Relaxed structures from a DFT study of HfCl4 adsorbed on Ru(0001), with a full layer of H in fcc hollows

They can include metastable forms and reference structures, such as a clean host or a free molecule. Learned potentials proposed many of the starting structures, and made any amorphous part.

A slab (Cl4H16HfRu64), relaxed in r2SCAN+rVV10 with the first 32 atoms held:
85
Lattice="10.788 0 0 -5.394 9.3427 0 0 0 28" pbc="T T F"
Ru 0 1.557 5
Ru 2.697 1.557 5
Ru 5.394 1.557 5
Ru 8.091 1.557 5
Ru -1.349 3.893 5
Ru 1.349 3.893 5
Ru 4.045 3.893 5
Ru 6.743 3.893 5
Ru -2.697 6.229 5
Ru 0 6.229 5
Ru 2.697 6.229 5
Ru 5.394 6.229 5
Ru -4.045 8.564 5
Ru -1.349 8.564 5
Ru 1.349 8.564 5
Ru 4.045 8.564 5
Ru 1.349 0.779 7.126
Ru 4.045 0.779 7.126
Ru 6.743 0.779 7.126
Ru 9.44 0.779 7.126
Ru 0 3.114 7.126
Ru 2.697 3.114 7.126
Ru 5.394 3.114 7.126
Ru 8.091 3.114 7.126
Ru -1.349 5.45 7.126
Ru 1.349 5.45 7.126
Ru 4.045 5.45 7.126
Ru 6.743 5.45 7.126
Ru -2.697 7.786 7.126
Ru 0 7.786 7.126
Ru 2.697 7.786 7.126
Ru 5.394 7.786 7.126
Ru 0.005 1.555 9.232
Ru 2.703 1.555 9.232
Ru 5.399 1.554 9.232
Ru 8.096 1.554 9.232
Ru -1.343 3.889 9.231
Ru 1.353 3.89 9.233
Ru 4.051 3.889 9.231
Ru 6.747 3.89 9.232
Ru -2.692 6.226 9.233
Ru 0.006 6.226 9.231
Ru 2.702 6.226 9.232
Ru 5.399 6.226 9.233
Ru -4.04 8.561 9.233
Ru -1.344 8.562 9.233
Ru 1.354 8.562 9.231
Ru 4.051 8.562 9.233
Ru 1.356 0.775 11.338
Ru 4.054 0.776 11.337
Ru 6.75 0.774 11.338
Ru 9.446 0.775 11.337
Ru 0.007 3.11 11.338
Ru 2.706 3.11 11.338
Ru 5.401 3.109 11.337
Ru 8.1 3.109 11.337
Ru -1.34 5.445 11.337
Ru 1.356 5.446 11.338
Ru 4.053 5.445 11.337
Ru 6.75 5.447 11.337
Ru -2.69 7.781 11.337
Ru 0.009 7.781 11.337
Ru 2.703 7.782 11.337
Ru 5.403 7.781 11.336
H 0.012 0.005 12.366
H 2.704 0.004 12.366
H -1.339 2.329 12.376
H 1.359 2.329 12.374
H 4.057 2.329 12.376
H 6.753 2.333 12.374
H -2.677 4.663 12.365
H 0.009 4.666 12.374
H 2.708 4.666 12.374
H 5.394 4.663 12.366
H -4.034 7 12.377
H -1.331 6.994 12.365
H 1.359 7.002 12.375
H 4.047 6.994 12.365
H 0.007 9.335 12.374
H 2.71 9.336 12.375
Cl 6.78 4.78 15.191
Cl -2.118 8.065 15.191
Cl 4.88 8.06 15.19
Hf -4.012 6.969 15.91
Cl -4.011 6.968 18.208

A slab (Cl4H16HfRu64), relaxed in r2SCAN+rVV10 with the first 32 atoms held:
85
Lattice="10.788 0 0 -5.394 9.3427 0 0 0 28" pbc="T T F"
Ru 0 1.557 5
Ru 2.697 1.557 5
Ru 5.394 1.557 5
Ru 8.091 1.557 5
Ru -1.349 3.893 5
Ru 1.349 3.893 5
Ru 4.045 3.893 5
Ru 6.743 3.893 5
Ru -2.697 6.229 5
Ru 0 6.229 5
Ru 2.697 6.229 5
Ru 5.394 6.229 5
Ru -4.045 8.564 5
Ru -1.349 8.564 5
Ru 1.349 8.564 5
Ru 4.045 8.564 5
Ru 1.349 0.779 7.126
Ru 4.045 0.779 7.126
Ru 6.743 0.779 7.126
Ru 9.44 0.779 7.126
Ru 0 3.114 7.126
Ru 2.697 3.114 7.126
Ru 5.394 3.114 7.126
Ru 8.091 3.114 7.126
Ru -1.349 5.45 7.126
Ru 1.349 5.45 7.126
Ru 4.045 5.45 7.126
Ru 6.743 5.45 7.126
Ru -2.697 7.786 7.126
Ru 0 7.786 7.126
Ru 2.697 7.786 7.126
Ru 5.394 7.786 7.126
Ru 0.005 1.554 9.232
Ru 2.701 1.555 9.235
Ru 5.399 1.555 9.229
Ru 8.096 1.555 9.232
Ru -1.343 3.89 9.233
Ru 1.354 3.891 9.233
Ru 4.05 3.889 9.232
Ru 6.748 3.891 9.235
Ru -2.692 6.226 9.232
Ru 0.005 6.226 9.233
Ru 2.702 6.226 9.232
Ru 5.399 6.225 9.23
Ru -4.04 8.562 9.231
Ru -1.342 8.562 9.232
Ru 1.354 8.561 9.235
Ru 4.05 8.562 9.231
Ru 1.356 0.776 11.335
Ru 4.054 0.774 11.337
Ru 6.749 0.775 11.338
Ru 9.447 0.776 11.336
Ru 0.008 3.108 11.338
Ru 2.705 3.11 11.339
Ru 5.401 3.109 11.337
Ru 8.099 3.111 11.339
Ru -1.342 5.446 11.338
Ru 1.357 5.446 11.338
Ru 4.052 5.445 11.336
Ru 6.752 5.445 11.335
Ru -2.688 7.781 11.336
Ru 0.008 7.781 11.339
Ru 2.703 7.78 11.334
Ru 5.402 7.781 11.338
H 8.099 0.005 12.365
H -1.337 2.327 12.376
H 1.359 2.334 12.375
H 4.055 2.328 12.375
H 6.752 2.332 12.375
H -2.683 4.663 12.374
H 0.01 4.666 12.372
H 2.709 4.669 12.376
H 5.395 4.658 12.364
H -4.04 7.022 12.367
H -1.342 7.001 12.376
H 1.355 7 12.375
H 4.075 6.996 12.366
H -2.676 9.334 12.364
H 0.012 9.336 12.375
H 5.389 9.323 12.367
Cl 1.394 0.135 15.205
Cl 6.292 5.718 15.197
Cl 3.283 8.028 15.207
Hf 5.455 7.739 15.92
Cl 5.459 7.732 18.218

A slab (Cl4H16HfRu64), relaxed in r2SCAN+rVV10 with the first 32 atoms held:
85
Lattice="10.788 0 0 -5.394 9.3427 0 0 0 28" pbc="T T F"
Ru 0 1.557 5
Ru 2.697 1.557 5
Ru 5.394 1.557 5
Ru 8.091 1.557 5
Ru -1.349 3.893 5
Ru 1.349 3.893 5
Ru 4.045 3.893 5
Ru 6.743 3.893 5
Ru -2.697 6.229 5
Ru 0 6.229 5
Ru 2.697 6.229 5
Ru 5.394 6.229 5
Ru -4.045 8.564 5
Ru -1.349 8.564 5
Ru 1.349 8.564 5
Ru 4.045 8.564 5
Ru 1.349 0.779 7.126
Ru 4.045 0.779 7.126
Ru 6.743 0.779 7.126
Ru 9.44 0.779 7.126
Ru 0 3.114 7.126
Ru 2.697 3.114 7.126
Ru 5.394 3.114 7.126
Ru 8.091 3.114 7.126
Ru -1.349 5.45 7.126
Ru 1.349 5.45 7.126
Ru 4.045 5.45 7.126
Ru 6.743 5.45 7.126
Ru -2.697 7.786 7.126
Ru 0 7.786 7.126
Ru 2.697 7.786 7.126
Ru 5.394 7.786 7.126
Ru 0.005 1.554 9.233
Ru 2.702 1.554 9.232
Ru 5.399 1.554 9.233
Ru 8.097 1.554 9.233
Ru -1.343 3.891 9.23
Ru 1.353 3.89 9.232
Ru 4.051 3.89 9.233
Ru 6.747 3.891 9.233
Ru -2.692 6.226 9.233
Ru 0.005 6.226 9.233
Ru 2.702 6.226 9.232
Ru 5.399 6.226 9.233
Ru -4.04 8.561 9.23
Ru -1.343 8.562 9.233
Ru 1.353 8.561 9.23
Ru 4.051 8.562 9.233
Ru 1.356 0.772 11.336
Ru 4.053 0.773 11.339
Ru 6.75 0.772 11.336
Ru 9.447 0.774 11.339
Ru 0.005 3.111 11.336
Ru 2.707 3.112 11.337
Ru 5.399 3.111 11.336
Ru 8.101 3.111 11.336
Ru -1.341 5.444 11.338
Ru 1.355 5.446 11.338
Ru 4.054 5.443 11.337
Ru 6.751 5.446 11.339
Ru -2.691 7.783 11.338
Ru 0.009 7.782 11.338
Ru 2.703 7.783 11.336
Ru 5.404 7.783 11.336
H -1.338 2.33 12.376
H 1.349 2.326 12.355
H 4.053 2.323 12.372
H 6.762 2.324 12.358
H -2.69 4.665 12.376
H 0.013 4.665 12.376
H 2.7 4.665 12.371
H 5.41 4.673 12.371
H -4.037 6.999 12.376
H -1.339 7.002 12.371
H 1.361 6.999 12.376
H 4.057 7.013 12.358
H -5.383 9.337 12.376
H -2.686 9.34 12.376
H 0.01 9.34 12.376
H 2.707 9.337 12.375
Cl 2.151 2.583 15.219
Cl 5.919 2.935 15.204
Cl 3.729 6.025 15.208
Hf 3.936 3.849 15.937
Cl 3.943 3.852 18.235

A slab (Cl4H16HfRu64), relaxed in r2SCAN+rVV10 with the first 32 atoms held:
85
Lattice="10.788 0 0 -5.394 9.3427 0 0 0 28" pbc="T T F"
Ru 0 1.557 5
Ru 2.697 1.557 5
Ru 5.394 1.557 5
Ru 8.091 1.557 5
Ru -1.349 3.893 5
Ru 1.349 3.893 5
Ru 4.045 3.893 5
Ru 6.743 3.893 5
Ru -2.697 6.229 5
Ru 0 6.229 5
Ru 2.697 6.229 5
Ru 5.394 6.229 5
Ru -4.045 8.564 5
Ru -1.349 8.564 5
Ru 1.349 8.564 5
Ru 4.045 8.564 5
Ru 1.349 0.779 7.126
Ru 4.045 0.779 7.126
Ru 6.743 0.779 7.126
Ru 9.44 0.779 7.126
Ru 0 3.114 7.126
Ru 2.697 3.114 7.126
Ru 5.394 3.114 7.126
Ru 8.091 3.114 7.126
Ru -1.349 5.45 7.126
Ru 1.349 5.45 7.126
Ru 4.045 5.45 7.126
Ru 6.743 5.45 7.126
Ru -2.697 7.786 7.126
Ru 0 7.786 7.126
Ru 2.697 7.786 7.126
Ru 5.394 7.786 7.126
Ru 0.005 1.555 9.234
Ru 2.701 1.555 9.232
Ru 5.399 1.554 9.233
Ru 8.096 1.554 9.233
Ru -1.343 3.89 9.232
Ru 1.353 3.89 9.23
Ru 4.05 3.89 9.233
Ru 6.748 3.89 9.229
Ru -2.692 6.225 9.232
Ru 0.005 6.226 9.233
Ru 2.703 6.226 9.233
Ru 5.399 6.226 9.233
Ru -4.041 8.562 9.232
Ru -1.344 8.562 9.233
Ru 1.353 8.562 9.234
Ru 4.051 8.562 9.23
Ru 1.355 0.775 11.338
Ru 4.053 0.772 11.337
Ru 6.75 0.775 11.339
Ru 9.447 0.773 11.338
Ru 0.009 3.111 11.338
Ru 2.703 3.112 11.336
Ru 5.403 3.112 11.336
Ru 8.097 3.111 11.337
Ru -1.341 5.445 11.339
Ru 1.356 5.444 11.337
Ru 4.053 5.445 11.339
Ru 6.749 5.443 11.335
Ru -2.686 7.783 11.337
Ru 0.006 7.782 11.336
Ru 2.706 7.782 11.337
Ru 5.399 7.783 11.335
H 5.407 0.007 12.371
H -1.339 2.33 12.371
H 1.36 2.328 12.375
H 4.058 2.34 12.359
H 6.751 2.329 12.375
H -2.686 4.668 12.376
H 0.009 4.67 12.377
H 2.707 4.665 12.376
H 5.405 4.666 12.376
H -1.348 6.992 12.371
H 1.37 6.995 12.363
H 4.056 7.002 12.376
H 6.746 6.996 12.353
H -5.381 9.337 12.376
H -2.691 9.334 12.372
H 2.703 9.336 12.377
Cl 3.47 1.486 15.221
Cl -3.551 7.413 15.237
Cl 0.225 7.708 15.185
Hf -1.739 8.648 15.94
Cl -1.71 8.645 18.238

A slab (Cl4H16HfRu64), relaxed in r2SCAN+rVV10 with the first 32 atoms held:
85
Lattice="10.788 0 0 -5.394 9.3427 0 0 0 28" pbc="T T F"
Ru 0 1.557 5
Ru 2.697 1.557 5
Ru 5.394 1.557 5
Ru 8.091 1.557 5
Ru -1.349 3.893 5
Ru 1.349 3.893 5
Ru 4.045 3.893 5
Ru 6.743 3.893 5
Ru -2.697 6.229 5
Ru 0 6.229 5
Ru 2.697 6.229 5
Ru 5.394 6.229 5
Ru -4.045 8.564 5
Ru -1.349 8.564 5
Ru 1.349 8.564 5
Ru 4.045 8.564 5
Ru 1.349 0.779 7.126
Ru 4.045 0.779 7.126
Ru 6.743 0.779 7.126
Ru 9.44 0.779 7.126
Ru 0 3.114 7.126
Ru 2.697 3.114 7.126
Ru 5.394 3.114 7.126
Ru 8.091 3.114 7.126
Ru -1.349 5.45 7.126
Ru 1.349 5.45 7.126
Ru 4.045 5.45 7.126
Ru 6.743 5.45 7.126
Ru -2.697 7.786 7.126
Ru 0 7.786 7.126
Ru 2.697 7.786 7.126
Ru 5.394 7.786 7.126
Ru 0.005 1.554 9.235
Ru 2.706 1.563 9.247
Ru 5.398 1.556 9.229
Ru 8.094 1.559 9.235
Ru -1.346 3.888 9.237
Ru 4.048 3.889 9.237
Ru 6.744 3.893 9.224
Ru -2.696 6.228 9.245
Ru 0.005 6.221 9.208
Ru 2.706 6.224 9.244
Ru 5.398 6.218 9.216
Ru -4.042 8.562 9.226
Ru -1.349 8.566 9.229
Ru 1.354 8.562 9.228
Ru 4.051 8.564 9.227
Ru 1.356 3.889 9.251
Ru 4.045 0.745 11.327
Ru 1.353 0.767 11.334
Ru 6.76 0.751 11.327
Ru 9.443 0.776 11.337
Ru -0.006 3.107 11.34
Ru 8.114 3.117 11.33
Ru -1.333 5.448 11.331
Ru 1.34 5.456 11.332
Ru 4.056 5.474 11.331
Ru 6.75 5.465 11.328
Ru -2.695 7.788 11.337
Ru 0.003 7.776 11.325
Ru 2.703 7.788 11.332
Ru 5.402 7.781 11.33
Ru 2.692 3.114 11.386
Ru 5.402 3.107 11.425
H 1.237 2.266 12.342
H -2.669 4.763 12.337
H 2.689 4.849 12.329
H 2.705 0.024 12.391
H 8.096 0.014 12.385
H 4.257 2.238 12.386
H -1.302 2.307 12.369
H 6.644 2.292 12.365
H 0.013 4.648 12.387
H 5.385 4.588 12.432
H -4.037 7.002 12.378
H -1.338 7.001 12.367
H 1.345 7.007 12.366
H 4.055 7.007 12.376
H 0.016 9.301 12.359
H 5.4 9.326 12.368
Cl 2.809 3.155 14.174
Hf 5.325 3.174 14.341
Cl 7.719 3.242 14.551
Cl 5.192 1.128 15.432
Cl 5.112 5.138 15.566

A slab (Cl4H16HfRu64), relaxed in rev-vdW-DF2 with the first 32 atoms held:
85
Lattice="10.8452 0 0 -5.4226 9.3922 0 0 0 28.1484" pbc="T T F"
Ru 0 1.565 5.027
Ru 2.711 1.565 5.027
Ru 5.423 1.565 5.027
Ru 8.134 1.565 5.027
Ru -1.356 3.914 5.027
Ru 1.356 3.914 5.027
Ru 4.066 3.914 5.027
Ru 6.779 3.914 5.027
Ru -2.711 6.262 5.027
Ru 0 6.262 5.027
Ru 2.711 6.262 5.027
Ru 5.423 6.262 5.027
Ru -4.066 8.609 5.027
Ru -1.356 8.609 5.027
Ru 1.356 8.609 5.027
Ru 4.066 8.609 5.027
Ru 1.356 0.783 7.164
Ru 4.066 0.783 7.164
Ru 6.779 0.783 7.164
Ru 9.49 0.783 7.164
Ru 0 3.131 7.164
Ru 2.711 3.131 7.164
Ru 5.423 3.131 7.164
Ru 8.134 3.131 7.164
Ru -1.356 5.479 7.164
Ru 1.356 5.479 7.164
Ru 4.066 5.479 7.164
Ru 6.779 5.479 7.164
Ru -2.711 7.827 7.164
Ru 0 7.827 7.164
Ru 2.711 7.827 7.164
Ru 5.423 7.827 7.164
Ru 0.005 1.563 9.28
Ru 2.717 1.563 9.28
Ru 5.428 1.562 9.28
Ru 8.139 1.562 9.28
Ru -1.351 3.91 9.28
Ru 1.361 3.911 9.281
Ru 4.072 3.91 9.28
Ru 6.783 3.911 9.281
Ru -2.706 6.259 9.281
Ru 0.006 6.259 9.28
Ru 2.716 6.259 9.28
Ru 5.428 6.259 9.281
Ru -4.062 8.607 9.281
Ru -1.351 8.607 9.281
Ru 1.361 8.607 9.28
Ru 4.072 8.607 9.28
Ru 1.363 0.779 11.396
Ru 4.074 0.78 11.396
Ru 6.785 0.779 11.397
Ru 9.496 0.779 11.396
Ru 0.007 3.127 11.396
Ru 2.719 3.127 11.396
Ru 5.429 3.126 11.395
Ru 8.141 3.126 11.396
Ru -1.349 5.475 11.396
Ru 1.362 5.475 11.396
Ru 4.074 5.475 11.396
Ru 6.785 5.475 11.394
Ru -2.705 7.823 11.394
Ru 0.008 7.823 11.396
Ru 2.717 7.823 11.396
Ru 5.43 7.823 11.394
H 0.011 0.001 12.436
H 2.719 0.002 12.436
H -1.347 2.342 12.443
H 1.365 2.342 12.442
H 4.077 2.342 12.443
H 6.787 2.346 12.442
H -2.695 4.689 12.436
H 0.008 4.692 12.441
H 2.722 4.692 12.442
H 5.425 4.689 12.436
H -4.058 7.039 12.441
H -1.342 7.034 12.436
H 1.365 7.04 12.443
H 4.072 7.034 12.436
H 0.007 9.386 12.442
H 2.722 9.386 12.442
Cl 6.776 4.861 15.329
Cl -2.173 8.146 15.329
Cl 4.879 8.145 15.328
Hf -4.07 7.051 16.072
Cl -4.071 7.052 18.379

A slab (Cl4H16HfRu64), relaxed in vdW-DF2 with the first 32 atoms held:
85
Lattice="11.1785 0 0 -5.5893 9.6809 0 0 0 29.0136" pbc="T T F"
Ru 0 1.613 5.181
Ru 2.795 1.613 5.181
Ru 5.589 1.613 5.181
Ru 8.384 1.613 5.181
Ru -1.398 4.034 5.181
Ru 1.398 4.034 5.181
Ru 4.191 4.034 5.181
Ru 6.987 4.034 5.181
Ru -2.795 6.455 5.181
Ru 0 6.455 5.181
Ru 2.795 6.455 5.181
Ru 5.589 6.455 5.181
Ru -4.191 8.874 5.181
Ru -1.398 8.874 5.181
Ru 1.398 8.874 5.181
Ru 4.191 8.874 5.181
Ru 1.398 0.807 7.384
Ru 4.191 0.807 7.384
Ru 6.987 0.807 7.384
Ru 9.782 0.807 7.384
Ru 0 3.227 7.384
Ru 2.795 3.227 7.384
Ru 5.589 3.227 7.384
Ru 8.384 3.227 7.384
Ru -1.398 5.647 7.384
Ru 1.398 5.647 7.384
Ru 4.191 5.647 7.384
Ru 6.987 5.647 7.384
Ru -2.795 8.068 7.384
Ru 0 8.068 7.384
Ru 2.795 8.068 7.384
Ru 5.589 8.068 7.384
Ru 0.005 1.611 9.566
Ru 2.801 1.611 9.566
Ru 5.595 1.61 9.566
Ru 8.389 1.61 9.566
Ru -1.392 4.03 9.566
Ru 1.403 4.031 9.567
Ru 4.197 4.03 9.566
Ru 6.992 4.03 9.566
Ru -2.789 6.451 9.566
Ru 0.006 6.451 9.566
Ru 2.8 6.451 9.566
Ru 5.595 6.451 9.566
Ru -4.186 8.871 9.566
Ru -1.391 8.871 9.566
Ru 1.403 8.872 9.566
Ru 4.197 8.871 9.566
Ru 1.404 0.804 11.747
Ru 4.199 0.804 11.746
Ru 6.993 0.803 11.748
Ru 9.787 0.804 11.746
Ru 0.006 3.223 11.748
Ru 2.802 3.223 11.748
Ru 5.595 3.223 11.747
Ru 8.391 3.223 11.747
Ru -1.391 5.644 11.747
Ru 1.404 5.644 11.748
Ru 4.198 5.644 11.747
Ru 6.993 5.644 11.744
Ru -2.789 8.064 11.744
Ru 0.007 8.064 11.747
Ru 2.8 8.064 11.747
Ru 5.597 8.063 11.744
H 0.008 0.002 12.764
H 2.799 0.003 12.763
H -1.391 2.417 12.771
H 1.404 2.416 12.77
H 4.199 2.417 12.771
H 6.993 2.42 12.771
H -2.783 4.836 12.765
H 0.006 4.838 12.77
H 2.802 4.838 12.77
H 5.59 4.836 12.764
H -4.186 7.259 12.77
H -1.388 7.254 12.766
H 1.404 7.258 12.771
H 4.195 7.253 12.765
H 0.004 9.676 12.77
H 2.803 9.677 12.77
Cl 6.944 5.12 15.787
Cl -2.308 8.45 15.784
Cl 5.022 8.453 15.782
Hf -4.234 7.342 16.548
Cl -4.236 7.345 18.893
